Relaxed structures: Fm-3m PbS(110) on F-43m BN(110)

3 cells of PbS(110) on 8 of BN(110), with [1-1-2] along [001]; the film is strained by −0.8% and −0.8% in the plane and +0.8% along its normal. The learned potential PET-MAD placed the film on the substrate, for up to three pairs of terminations. DFT then relaxed up to 6 Å on each side of the interface, with the rest of the substrate held and the rest of the film rigid, and the same atoms of each slab alone.

The interface (88 B, 88 N, 33 Pb and 33 S atoms), relaxed in r2SCAN+rVV10:
242
Lattice="0 7.2211 0 -10.2122 0 0 0 0 50.4" pbc="T T F"
N -8.936 2.765 6.863
N -6.383 2.765 6.863
N -3.83 2.765 6.863
N -1.277 2.765 6.863
N -8.936 6.375 6.863
N -6.383 6.375 6.863
N -3.83 6.375 6.863
N -1.277 6.375 6.863
B -7.66 3.421 7.083
B -5.107 3.421 7.083
B -2.554 3.421 7.083
B -0.001 3.421 7.083
B -7.66 7.031 7.083
B -5.107 7.031 7.083
B -2.554 7.031 7.083
B -0.001 7.031 7.083
N -7.66 0.923 8.104
N -5.106 0.923 8.104
N -2.553 0.923 8.104
N 0 0.923 8.104
B -8.936 1.801 8.086
B -6.383 1.801 8.086
B -3.83 1.801 8.086
B -1.277 1.801 8.086
N -7.66 4.534 8.104
N -5.106 4.534 8.104
N -2.553 4.534 8.104
N 0 4.534 8.104
B -8.936 5.412 8.086
B -6.383 5.412 8.086
B -3.83 5.412 8.086
B -1.277 5.412 8.086
N -8.936 2.706 9.411
N -6.383 2.706 9.411
N -3.83 2.706 9.411
N -1.277 2.706 9.411
B -7.659 3.607 9.427
B -5.106 3.607 9.427
B -2.553 3.607 9.427
B 0 3.607 9.427
N -8.936 6.317 9.411
N -6.383 6.317 9.411
N -3.83 6.317 9.411
N -1.277 6.317 9.411
B -7.659 7.217 9.427
B -5.106 7.217 9.427
B -2.553 7.217 9.427
B 0 7.217 9.427
N -7.659 0.903 10.68
N -5.106 0.903 10.68
N -2.553 0.903 10.68
N 0 0.903 10.68
B -8.936 1.805 10.68
B -6.383 1.805 10.68
B -3.83 1.805 10.68
B -1.276 1.805 10.68
N -7.659 4.513 10.68
N -5.106 4.513 10.68
N -2.553 4.513 10.68
N 0 4.513 10.68
B -8.936 5.416 10.68
B -6.383 5.416 10.68
B -3.83 5.416 10.68
B -1.276 5.416 10.68
B -7.659 0 11.956
B -5.106 0 11.956
B -2.553 0 11.956
B 0 0 11.956
N -8.936 2.708 11.956
N -6.383 2.708 11.956
N -3.83 2.708 11.956
N -1.276 2.708 11.956
B -7.659 3.611 11.956
B -5.106 3.611 11.956
B -2.553 3.611 11.956
B 0 3.611 11.956
N -8.936 6.319 11.956
N -6.383 6.319 11.956
N -3.83 6.319 11.956
N -1.276 6.319 11.956
N -7.659 0.903 13.233
N -5.106 0.903 13.233
N -2.553 0.903 13.233
N 0 0.903 13.233
B -8.936 1.805 13.233
B -6.383 1.805 13.233
B -3.83 1.805 13.233
B -1.276 1.805 13.233
N -7.659 4.513 13.233
N -5.106 4.513 13.233
N -2.553 4.513 13.233
N 0 4.513 13.233
B -8.936 5.416 13.233
B -6.383 5.416 13.233
B -3.83 5.416 13.233
B -1.276 5.416 13.233
B -7.659 0 14.509
B -5.106 0 14.509
B -2.553 0 14.509
B 0 0 14.509
N -8.936 2.708 14.509
N -6.383 2.708 14.509
N -3.83 2.708 14.509
N -1.276 2.708 14.509
B -7.659 3.611 14.509
B -5.106 3.611 14.509
B -2.553 3.611 14.509
B 0 3.611 14.509
N -8.936 6.319 14.509
N -6.383 6.319 14.509
N -3.83 6.319 14.509
N -1.276 6.319 14.509
N -7.659 0.903 15.786
N -5.106 0.903 15.786
N -2.553 0.903 15.786
N 0 0.903 15.786
B -8.936 1.805 15.786
B -6.383 1.805 15.786
B -3.83 1.805 15.786
B -1.276 1.805 15.786
N -7.659 4.513 15.786
N -5.106 4.513 15.786
N -2.553 4.513 15.786
N 0 4.513 15.786
B -8.936 5.416 15.786
B -6.383 5.416 15.786
B -3.83 5.416 15.786
B -1.276 5.416 15.786
B -10.209 3.604 17.05
B -7.659 3.603 17.046
B -5.11 3.601 17.045
B -2.554 3.599 17.043
B -7.662 7.213 17.044
B -5.106 7.214 17.047
B 0 7.212 17.044
N -8.935 2.704 17.056
N -6.384 2.703 17.052
N -3.832 2.702 17.057
N -1.274 2.705 17.06
N -8.937 6.312 17.056
N -6.384 6.315 17.058
N -3.832 6.314 17.056
N -1.276 6.317 17.053
B -2.554 7.211 17.05
N -7.661 0.92 18.358
N -5.106 0.918 18.368
N -2.552 0.913 18.378
N -0.005 0.921 18.366
B -8.939 1.797 18.387
B -6.385 1.797 18.388
B -3.826 1.79 18.393
B -1.28 1.796 18.392
N -7.66 4.528 18.37
N -5.107 4.529 18.365
N -2.555 4.528 18.36
N -0.002 4.528 18.369
B -8.936 5.402 18.392
B -6.383 5.403 18.388
B -3.833 5.408 18.385
B -1.278 5.409 18.387
B -10.202 3.444 19.421
B -7.664 3.421 19.408
B -5.111 3.422 19.395
B -2.559 3.429 19.387
B -7.663 7.044 19.386
B -5.109 7.041 19.402
B -2.553 7.033 19.433
B -0.005 7.031 19.392
N -8.938 2.745 19.609
N -6.387 2.763 19.589
N -3.829 2.762 19.607
N -1.277 2.775 19.619
N -8.935 6.381 19.594
N -6.386 6.374 19.616
N -3.84 6.362 19.609
N -1.275 6.363 19.601
S -9.467 4.489 22.54
Pb -4.208 4.816 22.512
Pb -0.758 2.225 22.587
S -6.024 2.086 22.725
S -2.646 6.996 22.654
Pb -7.613 7.124 22.658
S -2.604 3.42 24.337
S -5.976 5.776 24.433
Pb -7.702 3.403 24.491
Pb -0.854 5.774 24.463
S -9.363 0.952 24.556
Pb -4.271 1.032 24.556
S -6.103 2.053 26.832
Pb -0.875 2.162 26.809
S -9.496 4.445 26.821
Pb -4.284 4.577 26.809
S -2.661 6.826 26.836
Pb -7.706 6.986 26.811
S -9.448 0.886 28.834
Pb -4.342 0.886 28.834
Pb -7.746 3.293 28.834
S -2.639 3.293 28.834
S -6.044 5.7 28.834
Pb -0.938 5.7 28.834
S -6.044 2.089 30.952
Pb -0.938 2.089 30.952
S -9.448 4.496 30.952
Pb -4.342 4.496 30.952
Pb -7.746 6.903 30.952
S -2.639 6.903 30.952
S -9.448 0.886 33.071
Pb -4.342 0.886 33.071
Pb -7.746 3.293 33.071
S -2.639 3.293 33.071
S -6.044 5.7 33.071
Pb -0.938 5.7 33.071
S -6.044 2.089 35.19
Pb -0.938 2.089 35.19
S -9.448 4.496 35.19
Pb -4.342 4.496 35.19
Pb -7.746 6.903 35.19
S -2.639 6.903 35.19
S -9.448 0.886 37.308
Pb -4.342 0.886 37.308
Pb -7.746 3.293 37.308
S -2.639 3.293 37.308
S -6.044 5.7 37.308
Pb -0.938 5.7 37.308
S -6.028 2.113 39.313
Pb -0.946 2.08 39.337
S -9.432 4.52 39.313
Pb -4.351 4.487 39.337
Pb -7.755 6.894 39.337
S -2.624 6.927 39.313
S -9.457 0.871 41.728
Pb -4.344 0.889 41.65
Pb -7.748 3.296 41.65
S -2.649 3.277 41.728
S -6.053 5.685 41.728
Pb -0.94 5.703 41.65
S -6.114 1.994 43.511
S -9.518 4.402 43.511
S -2.71 6.809 43.511
Pb -0.847 2.217 43.589
Pb -4.251 4.624 43.589
Pb -7.655 7.031 43.589

The strained slab of Fm-3m PbS(110) alone (33 Pb and 33 S atoms), relaxed in r2SCAN+rVV10:
66
Lattice="0 7.2211 0 -10.2122 0 0 0 0 34.56" pbc="T T F"
S -6.057 2.05 6.837
Pb -0.787 2.275 6.76
S -9.46 4.456 6.836
Pb -4.193 4.682 6.762
S -2.653 6.865 6.839
Pb -7.595 7.088 6.762
S -9.396 0.931 8.623
S -2.588 3.336 8.623
S -5.995 5.744 8.625
Pb -4.289 0.944 8.698
Pb -7.69 3.349 8.697
Pb -0.882 5.757 8.697
S -6.045 2.06 11.036
Pb -0.867 2.163 11.008
S -9.45 4.465 11.035
Pb -4.27 4.571 11.008
S -2.641 6.874 11.035
Pb -7.676 6.979 11.009
S -9.406 0.917 13.045
Pb -4.3 0.917 13.045
Pb -7.704 3.325 13.045
S -2.598 3.325 13.045
S -6.002 5.731 13.045
Pb -0.896 5.731 13.045
S -6.002 2.121 15.163
Pb -0.896 2.121 15.163
S -9.406 4.528 15.163
Pb -4.3 4.528 15.163
Pb -7.704 6.935 15.163
S -2.598 6.935 15.163
S -9.406 0.917 17.282
Pb -4.3 0.917 17.282
Pb -7.704 3.325 17.282
S -2.598 3.325 17.282
S -6.002 5.731 17.282
Pb -0.896 5.731 17.282
S -6.002 2.121 19.401
Pb -0.896 2.121 19.401
S -9.406 4.528 19.401
Pb -4.3 4.528 19.401
Pb -7.704 6.935 19.401
S -2.598 6.935 19.401
S -9.406 0.917 21.519
Pb -4.3 0.917 21.519
Pb -7.704 3.325 21.519
S -2.598 3.325 21.519
S -6.002 5.731 21.519
Pb -0.896 5.731 21.519
S -5.986 2.145 23.524
Pb -0.905 2.112 23.548
Pb -4.309 4.519 23.548
S -9.39 4.552 23.524
Pb -7.713 6.926 23.548
S -2.582 6.959 23.524
S -9.416 0.902 25.939
Pb -4.302 0.921 25.861
Pb -7.706 3.328 25.861
S -2.608 3.309 25.939
S -6.012 5.717 25.939
Pb -0.898 5.735 25.861
S -6.072 2.026 27.721
S -9.476 4.433 27.721
S -2.668 6.841 27.721
Pb -0.805 2.249 27.8
Pb -4.209 4.656 27.8
Pb -7.614 7.063 27.8
